Relaxed point defects in BiTb7O12 (Pa-3)

Each is one defect in a periodic cell, named by the atoms that it adds and removes. Nearby atoms may have rearranged, and its site needn't be the most stable one. Unless it was free, the lattice is the bulk crystal's, which may come from another functional.

One O vacancy (Bi4O47Tb28, charge +2), loosely relaxed in r2SCAN:
79
Lattice="10.7278 0 0 0 10.7278 0 0 0 10.7278" pbc="T T T"
Tb 8.014 2.345 0.01
Tb 10.715 5.338 0.009
Tb 2.69 8.387 0
Bi 0.072 0.096 0.103
Tb 2.771 3.13 0.112
O 9.364 9.459 0.923
O 3.748 1.358 0.968
O 1.518 6.728 1.036
O 6.91 3.964 1.109
O 9.603 1.551 1.44
O 1.057 3.84 1.403
O 6.521 6.954 1.399
O 4.293 9.21 1.381
O 6.72 1.047 1.53
O 3.943 4.257 1.549
O 9.361 6.453 1.499
O 1.412 9.619 1.559
Tb 0.033 8.019 2.342
Tb 5.383 2.677 2.359
Tb 8.387 0.018 2.697
Tb 2.335 5.373 2.698
Tb 7.719 5.386 2.687
Tb 3.018 10.723 2.703
Tb 5.364 8.033 3.011
Tb 0.008 2.681 3.05
O 9.314 4.257 3.811
O 3.984 6.405 3.838
O 6.796 9.603 3.79
O 1.372 1.047 3.901
O 4.222 1.57 3.928
O 1.109 6.902 3.944
O 9.673 9.218 3.941
O 6.409 3.843 3.963
O 9.196 1.366 4.317
O 1.539 3.952 4.29
O 6.88 6.737 4.312
O 3.836 9.309 4.283
Bi 5.414 0.013 5.336
Tb 8.005 3.023 5.336
Bi 10.722 5.389 5.35
Tb 8.046 8.377 5.348
Tb 2.683 2.34 5.392
Tb 5.364 5.354 5.361
Tb 2.72 7.659 5.355
Tb 10.694 10.707 5.353
O 3.852 3.965 6.433
O 1.533 9.297 6.373
O 6.94 1.42 6.498
O 9.179 6.794 6.486
O 9.585 3.818 6.759
O 4.308 6.851 6.759
O 6.464 9.197 6.766
O 3.974 1.08 6.892
O 1.092 1.437 6.918
O 6.74 4.313 6.876
O 1.402 6.451 6.94
O 9.351 9.667 6.873
Tb 5.386 2.682 7.717
Tb 10.701 8.045 7.726
Tb 2.403 10.559 7.867
Tb 3.018 5.325 8.037
Tb 8.353 5.381 8.04
Tb 7.723 10.712 8.066
Tb 10.586 2.737 8.299
Tb 5.362 8.05 8.373
O 9.373 1.067 9.245
O 1.38 4.086 9.22
O 6.799 6.497 9.206
O 3.974 9.659 9.197
O 4.286 3.828 9.34
O 9.703 6.867 9.349
O 1.081 9.321 9.328
O 6.432 1.504 9.357
O 3.806 6.774 9.61
O 9.178 3.985 9.652
O 6.878 9.346 9.678
Bi 5.405 5.42 10.725
Tb 8.088 7.74 10.695
Tb 5.364 10.712 10.721

One O vacancy (Bi4O47Tb28, charge +1, atomic moments summing to 0.6 μB), loosely relaxed in r2SCAN:
79
Lattice="10.7278 0 0 0 10.7278 0 0 0 10.7278" pbc="T T T"
Bi 0.056 0.071 0.004
Tb 8.031 2.346 0.001
Tb 10.726 5.355 0.006
Tb 8.079 7.732 0
Tb 2.692 8.387 0
Tb 5.376 10.716 0.001
Tb 2.725 3.072 0.083
O 3.812 1.373 1.014
O 1.521 6.74 1.043
O 6.909 3.954 1.108
O 9.23 9.353 1.088
O 9.611 1.546 1.421
O 1.057 3.852 1.398
O 6.495 6.925 1.406
O 4.304 9.21 1.381
O 6.736 1.051 1.525
O 3.928 4.238 1.539
O 9.36 6.414 1.509
O 1.41 9.622 1.541
Tb 5.376 2.669 2.349
Tb 0.004 8.042 2.337
Tb 8.391 0.004 2.69
Tb 2.335 5.373 2.688
Tb 7.715 5.373 2.689
Tb 3.013 10.727 2.683
Tb 0.007 2.668 3.03
Tb 5.369 8.036 3.015
O 9.315 4.246 3.809
O 3.986 6.409 3.838
O 6.791 9.606 3.806
O 1.38 1.049 3.885
O 4.233 1.559 3.936
O 1.11 6.905 3.946
O 6.412 3.838 3.973
O 9.691 9.216 3.987
O 9.213 1.377 4.323
O 1.54 3.953 4.279
O 6.886 6.738 4.313
O 3.827 9.31 4.266
Bi 5.396 0.005 5.342
Tb 8.021 3.022 5.345
Bi 10.722 5.384 5.343
Tb 2.683 2.344 5.381
Tb 5.368 5.357 5.36
Tb 2.711 7.677 5.357
Tb 8.055 8.381 5.354
Tb 10.709 10.724 5.366
O 3.852 3.973 6.428
O 1.543 9.324 6.395
O 6.925 1.419 6.485
O 9.178 6.788 6.484
O 9.597 3.822 6.77
O 4.313 6.863 6.75
O 6.469 9.192 6.769
O 3.967 1.089 6.898
O 1.09 1.477 6.863
O 6.739 4.313 6.88
O 1.408 6.455 6.922
O 9.355 9.672 6.885
Tb 5.379 2.683 7.714
Tb 10.716 8.046 7.718
Tb 2.385 10.614 7.935
Tb 3.02 5.339 8.039
Tb 8.36 5.38 8.047
Tb 7.719 10.721 8.059
Tb 10.634 2.743 8.324
Tb 5.368 8.051 8.377
O 9.34 1.13 9.175
O 1.39 4.172 9.219
O 6.784 6.479 9.202
O 3.993 9.668 9.197
O 4.262 3.811 9.334
O 1.131 9.235 9.291
O 6.424 1.508 9.354
O 9.694 6.88 9.351
O 3.815 6.774 9.612
O 9.191 4 9.662
O 6.887 9.344 9.673
Bi 5.39 5.392 10.724

One Tb vacancy (Bi4O48Tb27, charge -3), loosely relaxed in r2SCAN:
79
Lattice="10.7278 0 0 0 10.7278 0 0 0 10.7278" pbc="T T T"
Tb 2.692 3.011 0.002
Tb 0.01 5.367 0.001
Bi 5.346 5.376 0.017
Tb 8.037 7.7 0.007
Bi 0.037 10.659 0.022
Tb 2.713 8.418 0.058
Tb 5.336 10.699 0.062
O 4.058 1.559 0.793
O 1.534 6.722 1.048
O 6.904 3.934 1.099
O 9.143 9.287 1.126
O 4.496 8.968 1.21
O 9.625 1.537 1.405
O 1.044 3.853 1.38
O 6.52 6.855 1.437
O 1.303 9.539 1.415
O 6.777 1.026 1.53
O 9.367 6.399 1.518
O 3.939 4.295 1.552
Tb 5.319 2.61 2.305
Tb 0.009 8.052 2.342
Tb 8.397 0 2.689
Tb 2.335 5.372 2.671
Tb 7.699 5.353 2.695
Tb 0.01 2.657 3.017
Tb 5.324 8.076 3.022
O 9.334 4.272 3.834
O 3.967 6.395 3.84
O 6.814 9.593 3.766
O 1.25 1.19 3.981
O 6.454 3.881 3.971
O 1.106 6.915 3.953
O 9.685 9.206 3.994
O 4.386 1.745 4.075
O 9.148 1.384 4.317
O 1.549 3.998 4.269
O 6.883 6.738 4.325
O 4.018 9.191 4.507
Bi 5.308 0.048 5.23
Tb 0.016 0.025 5.34
Tb 2.654 2.303 5.303
Tb 5.344 5.343 5.343
Tb 8.019 3.027 5.366
Bi 0.006 5.367 5.358
Tb 2.705 7.718 5.373
Tb 8.024 8.401 5.362
O 3.828 3.984 6.418
O 1.501 9.347 6.408
O 6.948 1.482 6.541
O 9.159 6.785 6.479
O 1.035 1.502 6.805
O 9.61 3.829 6.788
O 4.313 6.854 6.757
O 6.481 9.175 6.78
O 3.94 1.085 6.889
O 6.726 4.335 6.89
O 1.404 6.485 6.926
O 9.337 9.677 6.889
Tb 5.353 2.665 7.701
Tb 10.714 8.074 7.696
Tb 7.687 0.008 8.045
Tb 3.022 5.359 8.031
Tb 2.336 10.726 8.034
Tb 8.375 5.366 8.056
Tb 10.721 2.679 8.395
Tb 5.357 8.077 8.377
O 9.272 1.165 9.137
O 1.364 4.324 9.193
O 6.772 6.473 9.181
O 3.98 9.686 9.188
O 6.411 1.508 9.347
O 4.253 3.846 9.294
O 9.673 6.89 9.348
O 1.118 9.179 9.269
O 1.531 1.405 9.641
O 3.802 6.775 9.607
O 9.192 4.004 9.692
O 6.904 9.328 9.656
Tb 8.027 2.318 10.713

One Tb vacancy (Bi4O48Tb27, charge -2, atomic moments summing to 0.9 μB), loosely relaxed in r2SCAN:
79
Lattice="10.7278 0 0 0 10.7278 0 0 0 10.7278" pbc="T T T"
Tb 2.694 3.005 0.012
Tb 0.013 5.368 0.001
Bi 5.341 5.379 0.025
Tb 8.035 7.697 0
Bi 0.033 10.653 0.019
Tb 2.714 8.42 0.073
Tb 5.335 10.701 0.055
O 4.074 1.561 0.797
O 6.901 3.935 1.098
O 1.53 6.729 1.058
O 9.125 9.286 1.135
O 4.501 8.984 1.223
O 9.626 1.537 1.403
O 1.049 3.858 1.383
O 6.514 6.873 1.445
O 1.288 9.541 1.415
O 6.788 1.028 1.505
O 9.362 6.402 1.51
O 3.945 4.287 1.574
Tb 5.347 2.605 2.298
Tb 10.726 8.047 2.349
Tb 8.396 0.021 2.684
Tb 2.337 5.378 2.673
Tb 7.699 5.366 2.69
Tb 0.019 2.659 3.012
Tb 5.33 8.089 3.03
O 9.33 4.27 3.837
O 3.967 6.439 3.838
O 6.771 9.699 3.846
O 1.263 1.18 3.971
O 6.445 3.901 3.963
O 1.096 6.911 3.966
O 9.657 9.209 3.999
O 4.494 1.657 4.117
O 9.161 1.392 4.316
O 1.566 3.983 4.27
O 6.879 6.769 4.317
O 4.054 9.215 4.591
Tb 0.018 0.03 5.338
Bi 5.34 0.028 5.306
Tb 2.664 2.273 5.286
Tb 8.015 3.032 5.336
Tb 5.342 5.353 5.341
Bi 0.011 5.353 5.361
Tb 2.69 7.718 5.394
Tb 8.04 8.408 5.371
O 6.866 1.404 6.426
O 3.828 3.966 6.413
O 1.486 9.347 6.41
O 9.152 6.779 6.474
O 6.407 9.247 6.741
O 1.077 1.511 6.791
O 9.593 3.808 6.781
O 4.313 6.846 6.76
O 3.977 1.023 6.866
O 6.723 4.3 6.885
O 1.41 6.492 6.925
O 9.317 9.67 6.89
Tb 5.335 2.684 7.696
Tb 10.705 8.066 7.701
Tb 3.02 5.354 8.035
Tb 2.335 10.71 8.042
Tb 7.686 0.015 8.056
Tb 8.372 5.355 8.058
Tb 0.006 2.684 8.385
Tb 5.334 8.068 8.384
O 9.27 1.176 9.111
O 1.37 4.321 9.197
O 6.76 6.466 9.174
O 3.976 9.684 9.196
O 6.426 1.518 9.31
O 4.253 3.843 9.294
O 9.667 6.884 9.345
O 1.12 9.175 9.269
O 1.533 1.398 9.643
O 3.799 6.78 9.605
O 6.911 9.328 9.621
O 9.205 4.004 9.686
Tb 8.036 2.331 10.701

One Bi vacancy (Bi3O48Tb28, charge -3), loosely relaxed in r2SCAN:
79
Lattice="10.7278 0 0 0 10.7278 0 0 0 10.7278" pbc="T T T"
Tb 8.079 7.728 0.012
Tb 2.622 8.426 0.023
O 1.52 6.712 1.028
O 3.854 1.39 1.056
O 6.906 3.934 1.092
O 9.027 9.195 1.254
O 1.062 3.849 1.385
O 6.476 6.889 1.414
O 4.374 9.221 1.383
O 6.716 1.029 1.515
O 9.47 1.704 1.526
O 9.343 6.355 1.498
O 3.97 4.266 1.562
O 1.536 9.466 1.704
Tb 5.376 2.658 2.327
Tb 10.702 8.106 2.299
Tb 8.43 0.023 2.617
Tb 3.004 10.713 2.649
Tb 7.719 5.343 2.666
Tb 2.336 5.372 2.654
Tb 10.717 2.65 2.997
Tb 5.39 8.057 3.007
O 1.394 1.058 3.846
O 9.311 4.251 3.833
O 3.998 6.418 3.833
O 6.794 9.629 3.825
O 1.102 6.9 3.93
O 4.272 1.566 3.963
O 6.424 3.836 3.989
O 9.701 9.209 4.014
O 3.841 9.306 4.248
O 1.571 3.967 4.262
O 6.894 6.733 4.305
O 9.225 1.388 4.366
Tb 2.673 7.715 5.337
Tb 8.073 8.394 5.35
Tb 0.002 0 5.361
Bi 5.365 -0.001 5.36
Tb 2.662 2.331 5.368
Tb 8.062 3.011 5.384
Bi 0.002 5.364 5.358
Tb 5.367 5.363 5.359
O 3.839 3.994 6.415
O 1.509 9.339 6.35
O 6.891 1.418 6.466
O 9.164 6.76 6.458
O 1.034 1.519 6.705
O 4.313 6.89 6.729
O 9.635 3.828 6.787
O 6.465 9.159 6.757
O 3.938 1.098 6.896
O 6.736 4.308 6.885
O 1.422 6.472 6.883
O 9.342 9.666 6.874
Tb 5.344 2.67 7.71
Tb 0.021 8.076 7.724
Tb 7.732 0.015 8.069
Tb 3.016 5.387 8.053
Tb 8.398 5.352 8.065
Tb 2.303 10.7 8.103
Tb 0.031 2.618 8.419
Tb 5.357 8.069 8.391
O 9.199 1.258 9.016
O 1.393 4.369 9.217
O 6.764 6.459 9.157
O 1.261 9.024 9.193
O 4.019 9.698 9.205
O 6.358 1.502 9.333
O 4.258 3.837 9.304
O 9.671 6.878 9.333
O 1.707 1.531 9.465
O 3.83 6.792 9.628
O 9.216 4.015 9.693
O 6.881 9.337 9.661
Tb 8.11 2.301 10.691
Tb 2.655 3 10.708
Tb 0.005 5.364 10.722
Bi 5.367 5.362 10.723
Tb 5.367 10.726 10.725

One interstitial Tb atom (Bi4O48Tb29, charge +2, atomic moments summing to 0.7 μB), loosely relaxed in r2SCAN:
81
Lattice="10.7278 0 0 0 10.7278 0 0 0 10.7278" pbc="T T T"
Bi 0.044 0.017 0.006
Tb 8.025 7.725 0.005
O 3.846 1.38 1.052
O 1.591 6.793 1.125
O 9.179 9.328 1.126
O 7.167 3.885 1.197
Tb 9.51 4.141 1.219
O 0.993 3.864 1.376
O 4.284 9.195 1.379
O 6.721 0.994 1.454
O 9.537 1.796 1.471
O 3.968 4.236 1.547
O 9.351 6.352 1.491
O 6.449 6.917 1.45
O 1.414 9.631 1.539
Tb 5.382 2.66 2.345
Tb 0.001 8.055 2.354
Tb 8.381 0.016 2.698
Tb 2.364 5.357 2.7
Tb 3.048 10.711 2.672
Tb 7.497 5.506 2.88
Tb 5.312 8.079 3.038
Tb 0.143 2.485 3.227
O 9.255 4.173 3.564
O 6.786 9.65 3.808
O 1.458 0.934 3.942
O 4.288 1.553 3.941
O 3.973 6.412 3.866
O 1.097 6.902 3.946
O 6.359 3.907 4.005
O 9.677 9.208 3.98
O 1.559 3.91 4.275
O 3.811 9.311 4.261
O 9.275 1.357 4.363
O 6.781 6.82 4.431
Tb 8.027 3.015 5.343
Bi 10.721 5.401 5.34
Bi 5.365 -0.001 5.36
Tb 2.719 2.325 5.416
Tb 5.301 5.375 5.433
Tb 2.684 7.707 5.358
Tb 8.056 8.408 5.377
Tb 0.014 10.658 5.424
O 6.92 1.418 6.436
O 3.832 3.983 6.442
O 9.187 6.773 6.453
O 1.532 9.31 6.465
O 1.051 1.496 6.754
O 9.599 3.811 6.76
O 1.365 6.375 6.81
O 4.258 6.894 6.781
O 6.466 9.173 6.775
O 3.95 1.099 6.914
O 6.747 4.309 6.88
O 9.349 9.647 6.892
Tb 5.349 2.688 7.678
Tb 0.025 8.045 7.701
Tb 2.347 0.001 8.042
Tb 3.025 5.385 8.043
Tb 8.374 5.361 8.031
Tb 7.691 10.672 8.009
Tb 10.721 2.659 8.362
Tb 5.37 8.045 8.38
O 1.432 4.232 9.135
O 9.277 1.082 9.172
O 6.782 6.459 9.183
O 3.948 9.62 9.193
O 6.298 1.414 9.267
O 4.271 3.819 9.312
O 9.6 6.954 9.294
O 1.014 9.279 9.361
O 1.544 1.413 9.629
O 9.234 3.984 9.737
O 3.919 6.725 9.714
O 6.862 9.334 9.674
Tb 0.433 5.794 10.291
Tb 7.849 2.131 10.584
Tb 2.696 3.006 10.724
Bi 5.385 5.351 10.682
Tb 2.684 8.385 10.7
Tb 5.296 10.663 10.714

One interstitial Bi atom (Bi5O48Tb28, charge +5), loosely relaxed in r2SCAN:
81
Lattice="10.7278 0 0 0 10.7278 0 0 0 10.7278" pbc="T T T"
Bi 5.311 5.383 0
Tb 2.734 8.442 0.033
O 3.85 1.367 1.106
O 6.95 3.928 1.08
O 1.587 6.835 1.094
O 9.151 9.273 1.158
O 0.956 3.979 1.291
Bi 9.474 4.106 1.252
O 6.761 1.018 1.435
O 9.65 1.58 1.428
O 9.434 6.315 1.382
O 4.304 9.222 1.447
O 6.499 6.968 1.483
O 3.912 4.201 1.576
O 1.388 9.671 1.56
Tb 5.396 2.671 2.33
Tb 0.001 8.059 2.373
Tb 8.399 0.03 2.687
Tb 2.357 5.394 2.703
Tb 3.052 10.708 2.665
Tb 7.504 5.513 2.875
Tb 5.334 8.065 3.061
Tb 0.15 2.486 3.219
O 9.296 4.282 3.776
O 1.481 0.956 3.941
O 3.963 6.478 3.853
O 6.696 9.822 3.944
O 4.462 1.411 4.032
O 6.383 3.926 3.966
O 1.073 6.898 3.997
O 9.617 9.21 3.994
O 1.607 3.875 4.225
O 9.294 1.395 4.34
O 6.784 6.842 4.407
O 3.939 9.406 4.453
Tb 8.04 3.03 5.329
Tb 2.704 2.299 5.394
Bi 0.023 5.359 5.415
Tb 5.305 5.362 5.403
Tb 2.667 7.709 5.42
Tb 8.06 8.413 5.381
Tb 0.001 10.687 5.421
Bi 5.366 10.722 5.362
O 6.781 1.327 6.266
O 3.86 3.912 6.424
O 9.167 6.749 6.418
O 1.498 9.336 6.437
O 6.274 9.3 6.682
O 4.046 0.905 6.787
O 1.119 1.508 6.765
O 9.566 3.783 6.814
O 4.288 6.86 6.754
O 6.732 4.251 6.877
O 9.28 9.665 6.867
O 1.4 6.459 6.963
Tb 10.694 8.094 7.646
Tb 5.345 2.693 7.676
Tb 3.079 5.325 7.993
Tb 8.355 5.36 8.028
Tb 7.665 10.693 8.023
Tb 2.347 10.667 8.06
Tb 0.032 2.658 8.369
Tb 5.307 8.03 8.379
O 9.243 1.133 9.118
O 1.473 4.266 9.139
O 6.323 1.417 9.247
O 6.73 6.435 9.189
O 3.975 9.651 9.228
O 4.307 3.799 9.337
O 9.633 6.948 9.253
O 1.099 9.122 9.326
O 3.763 6.761 9.63
O 6.874 9.323 9.612
O 1.537 1.364 9.652
O 9.342 4.067 9.772
Tb 0.45 5.811 10.278
Tb 7.854 2.138 10.577
Tb 2.698 2.988 10.725
Tb 8.024 7.717 10.694
Tb 5.325 10.667 10.726
Bi 10.725 10.674 10.701

One interstitial Bi atom (Bi5O48Tb28, charge +3), loosely relaxed in r2SCAN:
81
Lattice="10.7278 0 0 0 10.7278 0 0 0 10.7278" pbc="T T T"
Bi 5.31 5.385 0.008
Tb 2.743 8.449 0.019
O 3.851 1.369 1.045
O 6.947 3.928 1.068
O 1.605 6.832 1.087
Bi 9.492 4.122 1.238
O 9.167 9.257 1.163
O 0.956 3.984 1.265
O 9.655 1.584 1.432
O 9.462 6.318 1.375
O 4.314 9.218 1.404
O 6.754 1.013 1.464
O 6.508 6.938 1.478
O 1.389 9.673 1.538
O 3.894 4.196 1.558
Tb 5.344 2.649 2.339
Tb 0.026 8.067 2.368
Tb 2.353 5.378 2.704
Tb 3.045 10.72 2.685
Tb 8.389 10.706 2.709
Tb 7.49 5.478 2.882
Tb 5.324 8.078 3.05
Tb 0.116 2.478 3.235
O 9.297 4.294 3.778
O 6.78 9.641 3.828
O 1.439 0.951 3.933
O 4.281 1.532 3.948
O 3.963 6.412 3.851
O 6.381 3.897 3.971
O 1.071 6.876 3.986
O 9.685 9.212 3.99
O 1.577 3.881 4.217
O 9.267 1.388 4.346
O 3.796 9.302 4.266
O 6.792 6.799 4.41
Tb 2.718 2.31 5.404
Tb 8.02 3.022 5.38
Bi 0.026 5.351 5.415
Tb 5.306 5.364 5.402
Tb 2.682 7.712 5.378
Tb 8.042 8.406 5.367
Tb 0.004 10.686 5.42
Bi 5.351 10.711 5.376
O 6.9 1.413 6.442
O 3.858 3.955 6.412
O 9.186 6.75 6.417
O 1.521 9.341 6.435
O 4.292 6.882 6.747
O 1.052 1.51 6.764
O 9.563 3.801 6.832
O 6.461 9.157 6.785
O 3.943 1.094 6.93
O 6.738 4.315 6.874
O 9.323 9.677 6.87
O 1.394 6.454 6.977
Tb 10.707 8.105 7.638
Tb 5.361 2.675 7.681
Tb 3.089 5.339 7.982
Tb 8.357 5.386 8.02
Tb 2.352 10.709 8.044
Tb 7.677 10.684 8.008
Tb 0.015 2.658 8.372
Tb 5.35 8.043 8.374
O 9.246 1.146 9.149
O 1.473 4.271 9.122
O 6.74 6.43 9.212
O 3.981 9.653 9.206
O 6.319 1.424 9.287
O 4.311 3.818 9.338
O 9.639 6.966 9.255
O 1.092 9.116 9.333
O 3.751 6.755 9.633
O 1.516 1.372 9.656
O 6.877 9.323 9.673
O 9.354 4.099 9.773
Tb 0.462 5.822 10.264
Tb 7.844 2.125 10.612
Tb 2.707 2.99 10.7
Tb 8.023 7.715 10.711
Tb 5.326 10.668 10.723
Bi 10.719 10.671 10.698

O in place of one Tb atom (Bi4O49Tb27, charge +1), loosely relaxed in r2SCAN:
80
Lattice="10.7278 0 0 0 10.7278 0 0 0 10.7278" pbc="T T T"
Bi 5.35 5.406 0.048
Tb 2.761 8.41 0.047
Tb 5.341 10.712 0.058
O 4.076 1.573 0.781
O 6.875 3.954 1.082
O 1.49 6.848 1.095
O 9.203 9.326 1.113
O 1.034 3.903 1.349
O 4.469 9.028 1.252
O 9.616 1.586 1.377
O 6.805 1.04 1.495
O 9.355 6.416 1.512
O 6.515 6.918 1.453
O 3.938 4.292 1.577
O 1.32 9.846 1.855
Tb 5.352 2.599 2.294
Tb 10.665 7.996 2.408
Tb 8.425 0.05 2.669
Tb 2.334 5.389 2.664
Tb 7.687 5.385 2.681
Tb 10.718 2.73 2.945
Tb 5.327 8.108 3.033
O 2.033 10.371 3.035
O 1.306 0.799 3.628
O 9.342 4.281 3.814
O 3.95 6.496 3.829
O 6.435 3.901 3.943
O 6.752 9.823 3.941
O 1.054 6.864 4.004
O 9.599 9.186 4.018
O 4.586 1.517 4.154
O 1.612 3.811 4.16
O 9.279 1.406 4.303
O 6.863 6.793 4.315
O 4.154 9.241 4.74
Tb 2.764 2.291 5.293
Tb 8.024 3.027 5.289
Tb 5.345 5.362 5.317
Bi 5.402 0.009 5.362
Bi 0.032 5.322 5.414
Tb 2.689 7.723 5.412
Tb 8.043 8.373 5.388
Tb 10.684 10.674 5.405
O 6.823 1.323 6.313
O 3.817 3.906 6.383
O 9.215 6.737 6.435
O 1.478 9.345 6.438
O 1.126 1.524 6.642
O 6.373 9.328 6.726
O 4.068 0.942 6.822
O 9.548 3.77 6.773
O 4.323 6.829 6.756
O 6.717 4.269 6.857
O 1.429 6.505 6.927
O 9.322 9.649 6.894
Tb 5.358 2.709 7.712
Tb 0.001 8.046 7.745
Tb 3.036 5.361 8.032
Tb 2.358 10.695 8.037
Tb 7.704 0.007 8.086
Tb 8.358 5.339 8.054
Tb 0.037 2.724 8.339
Tb 5.324 8.062 8.378
O 9.371 1.089 9.179
O 1.372 4.339 9.165
O 6.754 6.475 9.172
O 3.977 9.686 9.198
O 6.49 1.535 9.265
O 4.278 3.865 9.282
O 9.646 6.878 9.328
O 1.113 9.212 9.356
O 1.547 1.437 9.562
O 3.77 6.827 9.608
O 6.918 9.337 9.596
O 9.234 3.987 9.651
Bi 0 0.097 10.68
Tb 8.019 2.378 10.697
Tb 2.714 3.033 10.72
Tb 0.013 5.398 10.698
Tb 8.049 7.723 10.719

O in place of one Tb atom (Bi4O49Tb27, charge -1), loosely relaxed in r2SCAN:
80
Lattice="10.7278 0 0 0 10.7278 0 0 0 10.7278" pbc="T T T"
Tb 2.711 8.368 0.017
O 6.901 3.924 1.015
O 1.49 6.75 1.024
O 3.834 1.344 1.066
O 9.163 9.345 1.093
O 1.045 3.822 1.342
O 9.607 1.55 1.377
O 6.461 6.917 1.356
O 4.337 9.228 1.404
O 6.764 1.034 1.45
O 9.341 6.387 1.468
O 1.413 9.608 1.549
O 3.944 4.208 1.573
Tb 5.436 2.681 2.331
Tb 10.667 8.015 2.307
Tb 2.352 5.386 2.639
Tb 3.042 10.707 2.626
Tb 8.389 0.07 2.671
Tb 7.701 5.337 2.708
Tb 0.011 2.684 2.99
Tb 5.415 7.971 3.023
O 3.784 6.727 3.588
O 1.387 1.014 3.792
O 6.613 3.668 3.824
O 9.354 4.252 3.804
O 0.999 6.904 3.897
O 6.695 9.844 3.935
O 4.419 1.402 4.011
O 7.136 6.96 4.032
O 9.624 9.232 3.959
O 1.566 3.92 4.212
O 9.229 1.393 4.304
O 3.946 9.42 4.395
Tb 2.591 7.724 5.23
Tb 10.704 0.001 5.344
Tb 2.65 2.31 5.33
Tb 7.993 3.033 5.333
Tb 8.064 8.358 5.346
Bi 5.36 10.7 5.341
Bi 10.719 5.328 5.35
O 6.754 1.278 6.263
O 1.465 9.331 6.353
O 9.158 6.769 6.475
O 4.027 0.835 6.738
O 1.094 1.457 6.718
O 3.538 3.684 6.679
O 9.726 3.803 6.743
O 6.315 9.282 6.674
O 1.399 6.471 6.846
O 4.009 7.246 6.824
O 9.321 9.676 6.881
O 5.101 6.243 7.044
O 6.96 3.929 7.137
Tb 5.3 2.73 7.673
Tb 10.715 8.014 7.683
Tb 7.692 0.008 8.039
Tb 8.373 5.297 8.044
Tb 3.076 5.371 7.963
Tb 2.345 10.631 8.012
Tb 0.082 2.706 8.351
Tb 5.404 7.999 8.419
O 9.33 1.099 9.12
O 1.433 4.32 9.207
O 6.858 6.437 9.25
O 3.98 9.682 9.238
O 6.399 1.464 9.277
O 9.717 6.877 9.338
O 1.122 9.162 9.29
O 4.297 3.798 9.362
O 1.595 1.381 9.578
O 9.276 3.949 9.649
O 6.921 9.341 9.609
O 3.848 6.805 9.659
Tb 8.031 2.348 10.644
Bi 0.007 0 10.699
Tb 2.694 3.019 10.721
Tb 0.022 5.352 10.694
Bi 5.373 5.36 10.719
Tb 8.08 7.674 10.716
Tb 5.366 10.717 10.707

O in place of one Tb atom (Bi4O49Tb27, charge -3), loosely relaxed in r2SCAN:
80
Lattice="10.7278 0 0 0 10.7278 0 0 0 10.7278" pbc="T T T"
Tb 10.724 5.382 0.023
Tb 2.725 8.416 0.037
O 3.855 1.389 1.013
O 6.947 3.959 1.03
O 1.505 6.782 1.044
O 9.203 9.354 1.091
O 9.633 1.577 1.386
O 1.043 3.838 1.361
O 6.472 6.915 1.356
O 4.361 9.254 1.376
O 6.776 1.066 1.473
O 3.973 4.269 1.521
O 9.336 6.441 1.518
O 1.426 9.637 1.551
Tb 5.42 2.699 2.336
Tb 10.713 8.034 2.344
Tb 3.067 0.01 2.65
Tb 8.395 0.049 2.687
Tb 2.377 5.405 2.662
Tb 7.711 5.346 2.754
Tb 0.008 2.703 3.013
Tb 5.416 7.994 3.031
O 3.855 6.639 3.62
O 1.378 1.029 3.808
O 6.649 3.642 3.834
O 9.399 4.306 3.844
O 6.802 9.707 3.823
O 4.291 1.536 3.905
O 1.04 6.887 3.945
O 9.669 9.225 3.951
O 7.084 6.893 4.108
O 1.597 3.912 4.169
O 9.235 1.399 4.306
O 3.843 9.373 4.254
Bi 5.39 0.004 5.346
Tb 2.628 2.27 5.302
Tb 2.764 7.702 5.32
Tb 8.065 8.361 5.327
Tb 10.722 10.701 5.341
Tb 8.017 3.054 5.396
Bi 0.092 5.333 5.394
O 3.803 4.021 6.405
O 1.523 9.343 6.371
O 6.936 1.38 6.456
O 9.228 6.771 6.455
O 0.988 1.397 6.73
O 9.699 3.836 6.79
O 6.533 9.192 6.787
O 3.948 1.094 6.865
O 1.409 6.534 6.928
O 4.134 7.144 6.893
O 9.378 9.684 6.881
O 2.473 3.615 7.027
O 6.888 4.119 7.089
Tb 5.387 2.714 7.705
Tb 0.012 8.062 7.696
Tb 7.754 0.014 8.03
Tb 8.397 5.349 8.033
Tb 3.046 5.502 8.045
Tb 2.361 10.71 7.988
Tb 0.147 2.771 8.338
Tb 5.374 8.09 8.368
O 9.387 1.158 9.137
O 6.82 6.523 9.162
O 4.003 9.716 9.222
O 6.44 1.528 9.321
O 4.285 3.852 9.294
O 1.405 4.433 9.331
O 1.141 9.197 9.311
O 9.701 6.924 9.362
O 1.604 1.435 9.592
O 9.268 3.996 9.659
O 3.873 6.833 9.726
O 6.935 9.402 9.685
Bi 0.031 0.042 10.701
Tb 5.387 0.029 10.714
Tb 8.07 2.372 10.671
Tb 2.704 3.076 10.709
Bi 5.416 5.378 10.705
Tb 8.067 7.727 10.722
